Relaxed point defects in Cd2Zn2TeSe3 (C2)

Each is one defect in a periodic cell, named by the atoms that it adds and removes. Nearby atoms may have rearranged, and its site needn't be the most stable one. Unless it was free, the lattice is the bulk crystal's, which may come from another functional.

K in place of one Zn atom (Cd12KSe18Te6Zn11, charge -1), loosely relaxed in r2SCAN+rVV10:
48
Lattice="3.9178 -9.0015 5.3744 3.9178 9.0015 5.3744 -5.3582 0 10.7582" pbc="T T T"
Se 1.442 -4.41 3.763
Se 1.351 1.287 4.033
Cd -0.753 -0.087 4.663
Te 3.769 4.708 5.322
Te 3.941 -1.442 5.415
Te 3.884 -7.122 5.488
Cd 1.709 -3.017 6.029
Cd 1.812 2.824 6.091
Se -0.215 -1.406 6.885
Zn 4.53 6.117 7.416
Zn 4.572 0.03 7.476
K 5.078 -5.142 7.905
Se 2.531 7.394 7.988
Se 2.196 -4.508 8.082
Se 2.604 1.339 8.108
Zn 0.535 0.125 8.619
Zn 0.557 6.083 8.594
Zn 0.343 -5.864 8.661
Se -1.281 1.649 9.244
Se 5.222 -1.516 9.261
Cd 3.093 -3.02 10.031
Cd 3.474 2.968 9.997
Cd -3.322 0.218 10.176
Te 1.156 -7.287 10.713
Te 1.479 4.753 10.663
Te 1.115 -1.247 10.764
Cd -0.918 -3.051 11.406
Cd 5.823 0.019 11.377
Cd -0.544 2.965 11.415
Se -1.939 5.123 11.916
Se 3.787 -4.459 12.177
Se -2.851 -1.442 12.22
Se 3.776 1.557 12.211
Zn 1.9 -5.886 12.792
Zn 1.872 0.171 12.815
Zn 1.83 6.135 12.868
Se -0.126 -4.649 13.353
Se -0.185 1.34 13.453
Se 0.019 7.613 13.564
Zn -2.081 -5.994 14.014
Zn -1.975 6.311 14.018
Zn -2.139 -0.043 14.104
Se 2.635 -1.382 14.516
Se 2.357 4.531 14.647
Cd 0.651 -3.025 15.247
Cd 0.426 2.917 15.465
Cd 3.08 -0.099 16.802
Se 1.079 1.493 17.602

K in place of one Zn atom (Cd12KSe18Te6Zn11, charge +1), relaxed in r2SCAN+rVV10:
48
Lattice="3.9178 -9.0015 5.3744 3.9178 9.0015 5.3744 -5.3582 0 10.7582" pbc="T T T"
K 1.187 2.95 3.114
Se 1.373 -4.405 3.773
Se 2.024 0.538 4.721
Cd -0.664 -0.338 4.8
Te 3.981 -7.09 5.493
Te 3.788 -1.234 5.477
Cd 1.724 -3.144 6.079
Cd 2.028 3.101 6.557
Se -0.17 -1.545 7.045
Zn 4.513 6.072 7.364
Zn 4.642 0.156 7.63
Se 2.478 -4.609 8.032
Se 2.596 7.437 7.97
Se 2.62 1.34 8.309
Zn 0.571 6.196 8.54
Zn 0.527 -5.828 8.647
Zn 0.506 0.125 8.722
Se -1.339 1.624 9.246
Se 5.28 -1.44 9.314
Cd 3.19 -2.99 9.927
Cd -3.441 0.132 9.958
Cd 3.342 3.101 10.151
Te 1.421 -7.288 10.663
Te 1.217 4.805 10.668
Te 1.184 -1.282 10.79
Cd -0.856 -3.097 11.279
Cd -0.986 3.248 11.319
Cd 5.89 0.123 11.378
Se -2.867 -1.532 12.019
Se 3.79 -4.398 12.167
Se 3.845 1.612 12.232
Zn 1.901 0.277 12.731
Zn 1.938 -5.888 12.806
Zn 1.824 6.032 12.888
Se -0.129 -4.638 13.289
Se -0.163 1.525 13.26
Se -0.076 7.456 13.406
Zn -1.905 -0.05 13.572
Zn -2.129 6.266 13.806
Zn -2.092 -5.931 14.057
Se 2.661 -1.237 14.515
Se 2.439 4.415 14.601
Cd 0.807 -2.949 15.01
Cd 0.461 2.869 15.463
Te -1.559 4.706 15.954
Cd 3.211 0.046 16.79
Se 0.984 -4.052 17.334
Se 1.145 1.533 17.618

K in place of one Zn atom (Cd12KSe18Te6Zn11, atomic moments summing to 0.7 μB), relaxed in r2SCAN+rVV10:
48
Lattice="3.9178 -9.0015 5.3744 3.9178 9.0015 5.3744 -5.3582 0 10.7582" pbc="T T T"
K 1.052 3.131 2.99
Se 1.404 -4.394 3.766
Cd -0.758 -0.205 4.723
Se 1.725 0.779 4.673
Te 3.796 4.71 5.265
Te 3.944 -7.113 5.473
Cd 1.75 -2.989 6
Cd 1.96 2.928 6.362
Se -0.205 -1.475 6.963
Zn 4.537 6.109 7.385
Zn 4.624 0.092 7.53
Se 2.339 -4.499 7.995
Se 2.571 7.43 7.951
Se 2.662 1.336 8.277
Zn 0.593 6.131 8.54
Zn 0.461 -5.799 8.633
Zn 0.563 0.11 8.658
Se -1.296 1.606 9.216
Se 5.269 -1.49 9.257
Cd 3.161 -2.995 9.95
Cd -3.388 0.149 10.018
Cd 3.411 3.066 10.118
Te 1.289 -7.243 10.679
Te 1.321 4.794 10.675
Te 1.166 -1.27 10.784
Cd 5.853 0.073 11.331
Cd -0.757 3.09 11.341
Cd -0.883 -3.055 11.359
Se 3.81 -4.438 12.149
Se -2.853 -1.452 12.122
Se 3.83 1.588 12.241
Zn 1.933 -5.876 12.807
Zn 1.91 0.215 12.781
Zn 1.842 6.082 12.896
Se -0.114 -4.629 13.327
Se -0.147 1.434 13.351
Se -0.062 7.492 13.444
Zn -1.969 -0.056 13.865
Zn -2.067 6.209 13.867
Zn -2.083 -5.939 14.033
Se 2.682 -1.326 14.522
Se 2.414 4.484 14.64
Cd 0.765 -2.98 15.147
Cd 0.457 2.902 15.462
Te -1.38 -1.358 16.165
Cd 3.154 0.003 16.782
Se 1.302 -4.174 17.361
Se 1.127 1.531 17.607
